Relaxed structures: HfNbRh6

In HfNbRh6, every Nb atom was replaced by Ti, Zr or Ta. Each began in the structure of HfNbRh6, and the atoms and the lattice relaxed within its symmetry.

HfNbRh6 (P4/mmm), relaxed in BEEF-vdW (VASP):
{"group": "P4/mmm", "cell": {"a": 5.559, "c": 3.93}, "sites": [["Hf", "1a", 0, 0, 0], ["Nb", "1c", 0.5, 0.5, 0], ["Rh", "2f", 0, 0.5, 0], ["Rh", "4k", 0.2536, 0.2536, 0.5]]}

HfNbRh6 (P4/mmm), relaxed in BLYP (VASP):
{"group": "P4/mmm", "cell": {"a": 5.631, "c": 3.983}, "sites": [["Hf", "1a", 0, 0, 0], ["Nb", "1c", 0.5, 0.5, 0], ["Rh", "2f", 0, 0.5, 0], ["Rh", "4k", 0.2533, 0.2533, 0.5]]}

HfNbRh6 (P4/mmm), relaxed in r2SCAN+SOC (our DFT code):
{"group": "P4/mmm", "cell": {"a": 5.501, "c": 3.89}, "sites": [["Hf", "1a", 0, 0, 0], ["Nb", "1c", 0.5, 0.5, 0], ["Rh", "2f", 0, 0.5, 0], ["Rh", "4k", 0.2537, 0.2537, 0.5]]}

HfNbRh6 (P4/mmm), relaxed in HSE06 (our DFT code):
{"group": "P4/mmm", "cell": {"a": 5.479, "c": 3.873}, "sites": [["Hf", "1a", 0, 0, 0], ["Nb", "1c", 0.5, 0.5, 0], ["Rh", "2f", 0, 0.5, 0], ["Rh", "4k", 0.2544, 0.2544, 0.5]]}

HfNbRh6 (P4/mmm), relaxed in HISS+SOC (our DFT code):
{"group": "P4/mmm", "cell": {"a": 5.466, "c": 3.861}, "sites": [["Hf", "1a", 0, 0, 0], ["Nb", "1c", 0.5, 0.5, 0], ["Rh", "2f", 0, 0.5, 0], ["Rh", "4k", 0.2541, 0.2541, 0.5]]}

HfTiRh6 (P4/mmm), relaxed in BEEF-vdW (VASP):
{"group": "P4/mmm", "cell": {"a": 5.537, "c": 3.904}, "sites": [["Hf", "1a", 0, 0, 0], ["Rh", "2f", 0, 0.5, 0], ["Rh", "4k", 0.2552, 0.2552, 0.5], ["Ti", "1c", 0.5, 0.5, 0]]}

HfTiRh6 (P4/mmm), relaxed in BLYP (VASP):
{"group": "P4/mmm", "cell": {"a": 5.604, "c": 3.952}, "sites": [["Hf", "1a", 0, 0, 0], ["Rh", "2f", 0, 0.5, 0], ["Rh", "4k", 0.2555, 0.2555, 0.5], ["Ti", "1c", 0.5, 0.5, 0]]}

HfTiRh6 (P4/mmm), relaxed in r2SCAN+SOC (our DFT code):
{"group": "P4/mmm", "cell": {"a": 5.478, "c": 3.861}, "sites": [["Hf", "1a", 0, 0, 0], ["Rh", "2f", 0, 0.5, 0], ["Rh", "4k", 0.2556, 0.2556, 0.5], ["Ti", "1c", 0.5, 0.5, 0]]}

HfTiRh6 (P4/mmm), relaxed in HISS+SOC (our DFT code):
{"group": "P4/mmm", "cell": {"a": 5.445, "c": 3.833}, "sites": [["Hf", "1a", 0, 0, 0], ["Rh", "2f", 0, 0.5, 0], ["Rh", "4k", 0.2553, 0.2553, 0.5], ["Ti", "1c", 0.5, 0.5, 0]]}

HfZrRh6 (P4/mmm), relaxed in PBEsol (our DFT code):
{"group": "P4/mmm", "cell": {"a": 5.512, "c": 3.903}, "sites": [["Hf", "1a", 0, 0, 0], ["Rh", "2f", 0, 0.5, 0], ["Rh", "4k", 0.2488, 0.2488, 0.5], ["Zr", "1c", 0.5, 0.5, 0]]}

HfZrRh6 (P4/mmm), relaxed in BEEF-vdW (VASP):
{"group": "P4/mmm", "cell": {"a": 5.606, "c": 3.968}, "sites": [["Hf", "1a", 0, 0, 0], ["Rh", "2f", 0, 0.5, 0], ["Rh", "4k", 0.2484, 0.2484, 0.5], ["Zr", "1c", 0.5, 0.5, 0]]}

HfZrRh6 (P4/mmm), relaxed in BLYP (VASP):
{"group": "P4/mmm", "cell": {"a": 5.674, "c": 4.016}, "sites": [["Hf", "1a", 0, 0, 0], ["Rh", "2f", 0, 0.5, 0], ["Rh", "4k", 0.2481, 0.2481, 0.5], ["Zr", "1c", 0.5, 0.5, 0]]}

HfZrRh6 (P4/mmm), relaxed in r2SCAN+SOC (our DFT code):
{"group": "P4/mmm", "cell": {"a": 5.545, "c": 3.925}, "sites": [["Hf", "1a", 0, 0, 0], ["Rh", "2f", 0, 0.5, 0], ["Rh", "4k", 0.2484, 0.2484, 0.5], ["Zr", "1c", 0.5, 0.5, 0]]}

HfZrRh6 (P4/mmm), relaxed in HSE06 (our DFT code):
{"group": "P4/mmm", "cell": {"a": 5.525, "c": 3.908}, "sites": [["Hf", "1a", 0, 0, 0], ["Rh", "2f", 0, 0.5, 0], ["Rh", "4k", 0.2491, 0.2491, 0.5], ["Zr", "1c", 0.5, 0.5, 0]]}

HfZrRh6 (P4/mmm), relaxed in HISS+SOC (our DFT code):
{"group": "P4/mmm", "cell": {"a": 5.513, "c": 3.898}, "sites": [["Hf", "1a", 0, 0, 0], ["Rh", "2f", 0, 0.5, 0], ["Rh", "4k", 0.249, 0.249, 0.5], ["Zr", "1c", 0.5, 0.5, 0]]}

HfTaRh6 (P4/mmm), relaxed in PBEsol (our DFT code):
{"group": "P4/mmm", "cell": {"a": 5.471, "c": 3.871}, "sites": [["Hf", "1a", 0, 0, 0], ["Rh", "2f", 0, 0.5, 0], ["Rh", "4k", 0.254, 0.254, 0.5], ["Ta", "1c", 0.5, 0.5, 0]]}

HfTaRh6 (P4/mmm), relaxed in BEEF-vdW (VASP):
{"group": "P4/mmm", "cell": {"a": 5.557, "c": 3.933}, "sites": [["Hf", "1a", 0, 0, 0], ["Rh", "2f", 0, 0.5, 0], ["Rh", "4k", 0.2539, 0.2539, 0.5], ["Ta", "1c", 0.5, 0.5, 0]]}

HfTaRh6 (P4/mmm), relaxed in BLYP (VASP):
{"group": "P4/mmm", "cell": {"a": 5.625, "c": 3.981}, "sites": [["Hf", "1a", 0, 0, 0], ["Rh", "2f", 0, 0.5, 0], ["Rh", "4k", 0.2543, 0.2543, 0.5], ["Ta", "1c", 0.5, 0.5, 0]]}

HfTaRh6 (P4/mmm), relaxed in r2SCAN+SOC (our DFT code):
{"group": "P4/mmm", "cell": {"a": 5.498, "c": 3.89}, "sites": [["Hf", "1a", 0, 0, 0], ["Rh", "2f", 0, 0.5, 0], ["Rh", "4k", 0.2542, 0.2542, 0.5], ["Ta", "1c", 0.5, 0.5, 0]]}

HfTaRh6 (P4/mmm), relaxed in HSE06 (our DFT code):
{"group": "P4/mmm", "cell": {"a": 5.481, "c": 3.875}, "sites": [["Hf", "1a", 0, 0, 0], ["Rh", "2f", 0, 0.5, 0], ["Rh", "4k", 0.2545, 0.2545, 0.5], ["Ta", "1c", 0.5, 0.5, 0]]}

HfTaRh6 (P4/mmm), relaxed in HISS+SOC (our DFT code):
{"group": "P4/mmm", "cell": {"a": 5.468, "c": 3.861}, "sites": [["Hf", "1a", 0, 0, 0], ["Rh", "2f", 0, 0.5, 0], ["Rh", "4k", 0.2541, 0.2541, 0.5], ["Ta", "1c", 0.5, 0.5, 0]]}

HfZrRh6 (P4/mmm), held on the lattice of HfNbRh6, relaxed in r2SCAN (our DFT code):
{"group": "P4/mmm", "cell": {"a": 5.501, "c": 3.89}, "sites": [["Hf", "1a", 0, 0, 0], ["Rh", "2f", 0, 0.5, 0], ["Rh", "4k", 0.2487, 0.2487, 0.5], ["Zr", "1c", 0.5, 0.5, 0]]}

HfZrRh6 (P4/mmm), held on the lattice of HfNbRh6, relaxed in PBEsol (our DFT code):
{"group": "P4/mmm", "cell": {"a": 5.472, "c": 3.868}, "sites": [["Hf", "1a", 0, 0, 0], ["Rh", "2f", 0, 0.5, 0], ["Rh", "4k", 0.2489, 0.2489, 0.5], ["Zr", "1c", 0.5, 0.5, 0]]}

HfZrRh6 (P4/mmm), held on the lattice of HfNbRh6, relaxed in BEEF-vdW (VASP):
{"group": "P4/mmm", "cell": {"a": 5.559, "c": 3.93}, "sites": [["Hf", "1a", 0, 0, 0], ["Rh", "2f", 0, 0.5, 0], ["Rh", "4k", 0.2485, 0.2485, 0.5], ["Zr", "1c", 0.5, 0.5, 0]]}

HfZrRh6 (P4/mmm), held on the lattice of HfNbRh6, relaxed in BLYP (VASP):
{"group": "P4/mmm", "cell": {"a": 5.631, "c": 3.983}, "sites": [["Hf", "1a", 0, 0, 0], ["Rh", "2f", 0, 0.5, 0], ["Rh", "4k", 0.2483, 0.2483, 0.5], ["Zr", "1c", 0.5, 0.5, 0]]}

HfZrRh6 (P4/mmm), held on the lattice of HfNbRh6, relaxed in r2SCAN+SOC (our DFT code):
{"group": "P4/mmm", "cell": {"a": 5.501, "c": 3.89}, "sites": [["Hf", "1a", 0, 0, 0], ["Rh", "2f", 0, 0.5, 0], ["Rh", "4k", 0.2485, 0.2485, 0.5], ["Zr", "1c", 0.5, 0.5, 0]]}

HfZrRh6 (P4/mmm), held on the lattice of HfNbRh6, relaxed in HSE06 (our DFT code):
{"group": "P4/mmm", "cell": {"a": 5.479, "c": 3.873}, "sites": [["Hf", "1a", 0, 0, 0], ["Rh", "2f", 0, 0.5, 0], ["Rh", "4k", 0.2492, 0.2492, 0.5], ["Zr", "1c", 0.5, 0.5, 0]]}

HfZrRh6 (P4/mmm), held on the lattice of HfNbRh6, relaxed in HISS+SOC (our DFT code):
{"group": "P4/mmm", "cell": {"a": 5.465, "c": 3.861}, "sites": [["Hf", "1a", 0, 0, 0], ["Rh", "2f", 0, 0.5, 0], ["Rh", "4k", 0.2491, 0.2491, 0.5], ["Zr", "1c", 0.5, 0.5, 0]]}
